Relaxed structures from a DFT study of Ta(NMe2)5 adsorbed on Si(111), with one H on each top Si atom

They can include metastable forms and reference structures, such as a clean host or a free molecule. Learned potentials proposed many of the starting structures, and made any amorphous part.

A slab (C10H48N5Si54Ta), relaxed in r2SCAN+rVV10 with the first 27 atoms held:
118
Lattice="11.531 0 0 -5.7655 9.9862 0 0 0 34" pbc="T T F"
H 1.922 1.11 5
H 5.766 1.11 5
H 9.609 1.11 5
H 0 4.438 5
H 3.844 4.438 5
H 7.687 4.438 5
H -1.922 7.767 5
H 1.922 7.767 5
H 5.766 7.767 5
Si 1.922 1.11 6.496
Si 5.766 1.11 6.496
Si 9.609 1.11 6.496
Si 0 4.438 6.496
Si 3.844 4.438 6.496
Si 7.687 4.438 6.496
Si -1.922 7.767 6.496
Si 1.922 7.767 6.496
Si 5.766 7.767 6.496
Si 0 0 7.28
Si 3.844 0 7.28
Si 7.687 0 7.28
Si -1.922 3.329 7.28
Si 1.922 3.329 7.28
Si 5.766 3.329 7.28
Si -3.844 6.657 7.28
Si 0 6.657 7.28
Si 3.844 6.657 7.28
Si 0.004 0.003 9.627
Si 3.847 -0.001 9.628
Si 7.687 0.001 9.63
Si -1.921 3.329 9.631
Si 1.919 3.329 9.63
Si 5.764 3.33 9.627
Si -3.843 6.657 9.63
Si 0.002 6.658 9.631
Si 3.844 6.654 9.627
Si 0 2.219 10.426
Si 3.842 2.219 10.41
Si 7.685 2.222 10.415
Si -1.919 5.548 10.418
Si 1.923 5.546 10.421
Si 5.766 5.547 10.417
Si -3.84 8.877 10.413
Si 0.002 8.876 10.421
Si 3.849 8.876 10.4
Si 3.853 8.876 12.743
Si -0.003 2.217 12.784
Si 3.84 2.219 12.758
Si 7.682 2.224 12.765
Si -1.918 5.55 12.771
Si 1.925 5.546 12.775
Si 5.766 5.547 12.769
Si -3.836 8.878 12.763
Si 0.006 8.876 12.775
Si 1.925 1.107 13.533
Si 5.761 1.113 13.524
Si 9.596 1.1 13.515
Si 0.001 4.44 13.541
Si 3.846 4.433 13.533
Si 7.69 4.443 13.533
Si -1.918 7.768 13.535
Si 1.94 7.772 13.515
Si 5.772 7.77 13.518
H 1.95 1.101 15.029
H 5.746 1.127 15.019
H 9.555 1.065 15.004
H -0.001 4.445 15.039
H 3.848 4.413 15.029
H 7.69 4.456 15.029
H -1.933 7.769 15.031
H 1.985 7.797 15.004
H 5.778 7.773 15.013
H 7.463 2.292 16.362
H 4.134 6.635 16.387
H -0.231 1.338 16.538
H 0.554 9.364 16.544
H 5.28 9.57 16.525
H 0.289 7.612 16.583
H 9.11 2.147 16.994
H 2.49 6.802 17.024
C -0.226 0.43 17.163
C 0.296 8.528 17.195
C 8.067 2.25 17.281
C 3.534 6.698 17.308
H 0.812 0.297 17.508
H -0.738 8.672 17.549
H 5.611 1.428 17.583
H 5.995 7.524 17.571
H 7.934 3.219 17.788
H 3.663 5.739 17.832
N 7.648 1.154 18.134
N 3.963 7.808 18.138
N 10.389 0.538 18.271
N 1.223 8.427 18.296
C 6.247 1.354 18.477
H -0.808 2.625 18.502
H 0.885 6.344 18.549
C 5.367 7.612 18.471
Ta 2.925 9.477 18.702
H 6.127 2.298 19.029
H 5.493 6.676 19.036
H 5.874 0.54 19.097
C -0.802 1.691 19.085
C 0.887 7.284 19.124
H 5.746 8.435 19.075
H 0.209 1.583 19.508
H -0.12 7.397 19.555
H 10.027 1.81 19.912
H 1.596 7.169 19.944
N 2.933 9.484 20.679
H 7.499 1.213 20.872
H 4.133 7.769 20.873
C 8 0.472 21.494
C 3.637 8.513 21.495
H 4.395 9.002 22.123
H 1.48 9.972 22.129
H 8.698 0.999 22.159
H 2.942 7.989 22.166

A slab (C10H48N5Si54Ta), relaxed in r2SCAN+rVV10 with the first 27 atoms held:
118
Lattice="11.531 0 0 -5.7655 9.9862 0 0 0 34" pbc="T T F"
H 1.922 1.11 5
H 5.766 1.11 5
H 9.609 1.11 5
H 0 4.438 5
H 3.844 4.438 5
H 7.687 4.438 5
H -1.922 7.767 5
H 1.922 7.767 5
H 5.766 7.767 5
Si 1.922 1.11 6.496
Si 5.766 1.11 6.496
Si 9.609 1.11 6.496
Si 0 4.438 6.496
Si 3.844 4.438 6.496
Si 7.687 4.438 6.496
Si -1.922 7.767 6.496
Si 1.922 7.767 6.496
Si 5.766 7.767 6.496
Si 0 0 7.28
Si 3.844 0 7.28
Si 7.687 0 7.28
Si -1.922 3.329 7.28
Si 1.922 3.329 7.28
Si 5.766 3.329 7.28
Si -3.844 6.657 7.28
Si 0 6.657 7.28
Si 3.844 6.657 7.28
Si 0 0.002 9.628
Si 3.844 -0.001 9.626
Si 7.687 0.003 9.627
Si -1.923 3.331 9.633
Si 1.92 3.327 9.628
Si 5.767 3.33 9.632
Si -3.843 6.655 9.633
Si -0.003 6.655 9.628
Si 3.848 6.656 9.626
Si -0.002 2.219 10.421
Si 3.844 2.218 10.409
Si 7.688 2.22 10.424
Si -1.922 5.548 10.433
Si 1.925 5.55 10.402
Si 5.767 5.548 10.428
Si -3.843 8.877 10.41
Si 0.002 8.875 10.408
Si 3.843 8.875 10.406
Si 1.927 5.551 12.746
Si -0.002 2.218 12.776
Si 3.842 2.216 12.757
Si 7.687 2.218 12.78
Si -1.92 5.548 12.794
Si 5.767 5.549 12.786
Si -3.844 8.88 12.758
Si 0.003 8.875 12.755
Si 3.843 8.873 12.752
Si 1.924 1.109 13.528
Si 5.76 1.104 13.521
Si 9.608 1.097 13.529
Si 0.019 4.441 13.526
Si 3.837 4.433 13.52
Si -1.92 7.78 13.527
Si 1.924 7.765 13.521
Si 5.766 7.777 13.527
Si 7.686 4.435 13.552
H 1.932 1.105 15.025
H 5.736 1.083 15.014
H 9.606 1.051 15.024
H 3.802 4.418 15.015
H 7.668 4.424 15.048
H 0.087 4.452 15.017
H -1.918 7.827 15.021
H 1.926 7.761 15.018
H 5.761 7.823 15.021
H -1.989 5.648 16.049
H -1.811 3.223 16.064
H 5.538 5.577 16.173
H 6.933 2.698 16.695
H 6.849 6.404 17.031
C -1.848 5.637 17.139
H 7.23 1.016 17.167
C -1.69 3.257 17.157
C 5.87 5.937 17.159
H -0.768 5.729 17.325
H 5.621 1.723 17.375
C 6.698 1.94 17.444
H -0.61 3.302 17.36
H 4.147 3.967 17.396
H 5.162 6.726 17.464
H 9.444 2.331 17.571
H -2.348 6.509 17.558
N -2.373 4.411 17.71
N 5.93 4.845 18.104
C 4.619 4.286 18.337
N 7.078 2.378 18.775
H 3.939 5.02 18.8
H 4.68 3.421 18.999
Ta 7.663 4.322 19.014
H 6.797 8.136 19.485
H 7.293 0.432 19.576
H 5.66 1.094 19.665
C 6.726 1.361 19.74
N 7.688 6.234 19.73
H 5.667 6.775 19.651
H -2.327 7.695 19.871
H 9.669 2.322 19.96
C 6.621 7.173 19.99
H -1.785 6.028 20.142
C -2.605 6.727 20.313
H 6.917 1.709 20.753
N 8.371 3.737 20.817
C 9.37 2.696 20.941
H 6.538 7.394 21.065
H -1.263 3.08 21.446
H -2.698 6.882 21.398
H 9.012 1.836 21.528
H 7.224 5.019 22.012
C 7.919 4.184 22.113
H 7.407 3.382 22.668
H 8.763 4.512 22.739

A slab (C10H48N5Si54Ta), relaxed in r2SCAN+rVV10 with the first 27 atoms held:
118
Lattice="11.531 0 0 -5.7655 9.9862 0 0 0 34" pbc="T T F"
H 1.922 1.11 5
H 5.766 1.11 5
H 9.609 1.11 5
H 0 4.438 5
H 3.844 4.438 5
H 7.687 4.438 5
H -1.922 7.767 5
H 1.922 7.767 5
H 5.766 7.767 5
Si 1.922 1.11 6.496
Si 5.766 1.11 6.496
Si 9.609 1.11 6.496
Si 0 4.438 6.496
Si 3.844 4.438 6.496
Si 7.687 4.438 6.496
Si -1.922 7.767 6.496
Si 1.922 7.767 6.496
Si 5.766 7.767 6.496
Si 0 0 7.28
Si 3.844 0 7.28
Si 7.687 0 7.28
Si -1.922 3.329 7.28
Si 1.922 3.329 7.28
Si 5.766 3.329 7.28
Si -3.844 6.657 7.28
Si 0 6.657 7.28
Si 3.844 6.657 7.28
Si 0.001 0.002 9.63
Si 3.845 0.003 9.627
Si 7.686 0.003 9.628
Si -1.923 3.329 9.632
Si 1.919 3.33 9.627
Si 5.769 3.331 9.63
Si -3.843 6.659 9.63
Si -0.001 6.659 9.63
Si 3.846 6.654 9.626
Si -0.001 2.221 10.421
Si 3.844 2.224 10.408
Si 7.688 2.22 10.425
Si -1.922 5.549 10.419
Si 1.923 5.549 10.411
Si 5.768 5.549 10.422
Si -3.84 8.88 10.414
Si -0.001 8.879 10.416
Si 3.842 8.873 10.402
Si 3.841 8.869 12.746
Si -0.003 2.221 12.775
Si 3.844 2.229 12.756
Si 7.688 2.217 12.781
Si 1.922 5.549 12.76
Si -1.921 5.55 12.771
Si 5.77 5.551 12.777
Si -3.838 8.883 12.764
Si -0.003 8.882 12.769
Si 1.928 1.118 13.522
Si 5.756 1.116 13.53
Si 9.611 1.09 13.52
Si 0.004 4.444 13.53
Si 3.843 4.443 13.531
Si 7.691 4.438 13.541
Si -1.921 7.769 13.534
Si 1.919 7.767 13.519
Si 5.768 7.779 13.515
H 9.622 1.028 15.009
H 1.946 1.125 15.017
H 5.725 1.127 15.025
H 3.832 4.433 15.028
H 7.694 4.442 15.038
H 0.022 4.47 15.025
H -1.917 7.768 15.03
H 1.914 7.763 15.014
H 5.765 7.814 15.005
H 7.47 0.024 16.334
H -1.299 2.835 16.427
H -3.752 9.198 16.443
H 0.088 1.731 16.475
H 3.607 7.605 16.607
H 4.957 6.46 16.696
H 8.412 1.402 16.929
C -0.518 2.408 17.078
H 6.764 7.913 17.116
C 7.791 0.565 17.239
C 4.17 6.96 17.283
H 0.116 3.252 17.394
C -4.133 8.757 17.376
H 2.2 1.317 17.539
H 3.496 6.164 17.64
H 1.471 8.04 17.647
H 6.876 0.958 17.707
H -3.256 8.383 17.926
N 2.74 9.674 18.144
N 10.445 1.721 18.211
N -4.863 9.734 18.16
H 8.819 3.08 18.373
N 4.721 7.721 18.376
C 1.797 0.859 18.454
C 1.848 8.588 18.523
H 6.319 6.357 18.694
Ta 4.702 9.731 18.718
H 2.66 0.503 19.035
H 1.288 1.632 19.029
C 9.62 2.632 18.982
H 0.968 8.99 19.047
C 5.508 6.862 19.241
H 2.348 7.878 19.181
H -1.307 3.463 19.378
H 4.879 6.073 19.681
H 9.15 2.123 19.824
H 5.959 7.43 20.055
N 4.692 9.815 20.694
H 2.602 9.706 20.88
H -4.751 9.945 20.892
C 3.492 9.768 21.505
C -5.647 9.938 21.51
H 9.173 0.681 22.132
H 0.098 0.879 22.101
H 3.504 8.899 22.178
H 5.962 9.1 22.217

A slab (C10H48N5Si54Ta), relaxed in r2SCAN+rVV10 with the first 27 atoms held:
118
Lattice="11.531 0 0 -5.7655 9.9862 0 0 0 34" pbc="T T F"
H 1.922 1.11 5
H 5.766 1.11 5
H 9.609 1.11 5
H 0 4.438 5
H 3.844 4.438 5
H 7.687 4.438 5
H -1.922 7.767 5
H 1.922 7.767 5
H 5.766 7.767 5
Si 1.922 1.11 6.496
Si 5.766 1.11 6.496
Si 9.609 1.11 6.496
Si 0 4.438 6.496
Si 3.844 4.438 6.496
Si 7.687 4.438 6.496
Si -1.922 7.767 6.496
Si 1.922 7.767 6.496
Si 5.766 7.767 6.496
Si 0 0 7.28
Si 3.844 0 7.28
Si 7.687 0 7.28
Si -1.922 3.329 7.28
Si 1.922 3.329 7.28
Si 5.766 3.329 7.28
Si -3.844 6.657 7.28
Si 0 6.657 7.28
Si 3.844 6.657 7.28
Si 0.001 0.001 9.631
Si 7.689 0 9.629
Si -1.919 3.329 9.628
Si 1.923 3.328 9.631
Si 5.767 3.331 9.63
Si 0.002 6.657 9.625
Si 3.846 6.657 9.63
Si 7.683 6.659 9.628
Si -1.921 9.985 9.629
Si 0.001 2.219 10.423
Si 3.847 2.218 10.413
Si 7.691 2.221 10.413
Si 1.923 5.548 10.414
Si 5.766 5.547 10.427
Si -1.923 5.552 10.402
Si -3.843 8.876 10.419
Si 0.002 8.874 10.411
Si 3.846 8.876 10.418
Si -1.923 5.556 12.746
Si 0.001 2.219 12.778
Si 3.85 2.216 12.764
Si 7.694 2.222 12.763
Si 1.922 5.549 12.764
Si 5.767 5.545 12.785
Si -3.842 8.876 12.772
Si 0.004 8.873 12.76
Si 3.846 8.875 12.77
Si 1.93 1.111 13.528
Si 5.776 1.104 13.515
Si 9.608 1.107 13.534
Si -0.007 4.447 13.513
Si 3.837 4.432 13.528
Si 7.701 4.441 13.528
Si -1.917 7.768 13.529
Si 1.924 7.766 13.532
Si 5.767 7.768 13.54
H 1.95 1.115 15.022
H 5.794 1.081 15.007
H 9.59 1.102 15.03
H 3.804 4.413 15.021
H 7.745 4.449 15.023
H -0.034 4.479 15.004
H -1.912 7.757 15.026
H 1.92 7.77 15.028
H 5.766 7.775 15.037
H 5.676 3.772 16.12
H 0.175 1.91 16.252
H 2.801 5.415 16.659
H 3.05 0.342 16.788
H 1.052 5.657 16.791
H 4.798 0.08 16.897
H 5.387 2.213 16.901
H 0.476 3.516 16.93
C 5.605 3.26 17.091
C 0.265 2.482 17.188
H 5.031 5.805 17.186
C 1.998 5.647 17.357
H -4.925 9.935 17.444
C 3.864 0.131 17.479
H 6.6 3.335 17.556
H -0.719 2.436 17.679
H 2.146 6.674 17.728
N 4.588 3.864 17.931
H -2.056 9.113 17.903
N 1.302 1.935 18.043
C 4.943 5.258 18.139
C 0.954 0.559 18.354
N 1.958 4.69 18.439
N 3.941 1.14 18.512
H 5.923 5.328 18.634
Ta 2.955 2.922 18.718
H -0.131 4.931 18.73
H 6.035 0.896 18.764
H 4.207 5.769 18.755
H -0.01 0.523 18.881
H 1.709 0.09 18.982
C 5.103 0.882 19.349
C 0.815 4.98 19.291
H 0.888 5.995 19.707
H -0.733 9.875 19.816
H 5.191 1.629 20.138
H 0.752 4.272 20.118
N 2.991 2.982 20.692
H 3.759 4.932 20.796
H 2.231 1.042 20.946
C 2.553 1.895 21.543
C 3.458 4.119 21.457
H 4.319 3.849 22.084
H 2.669 4.497 22.123
H 3.365 1.56 22.204
H 1.714 2.205 22.18
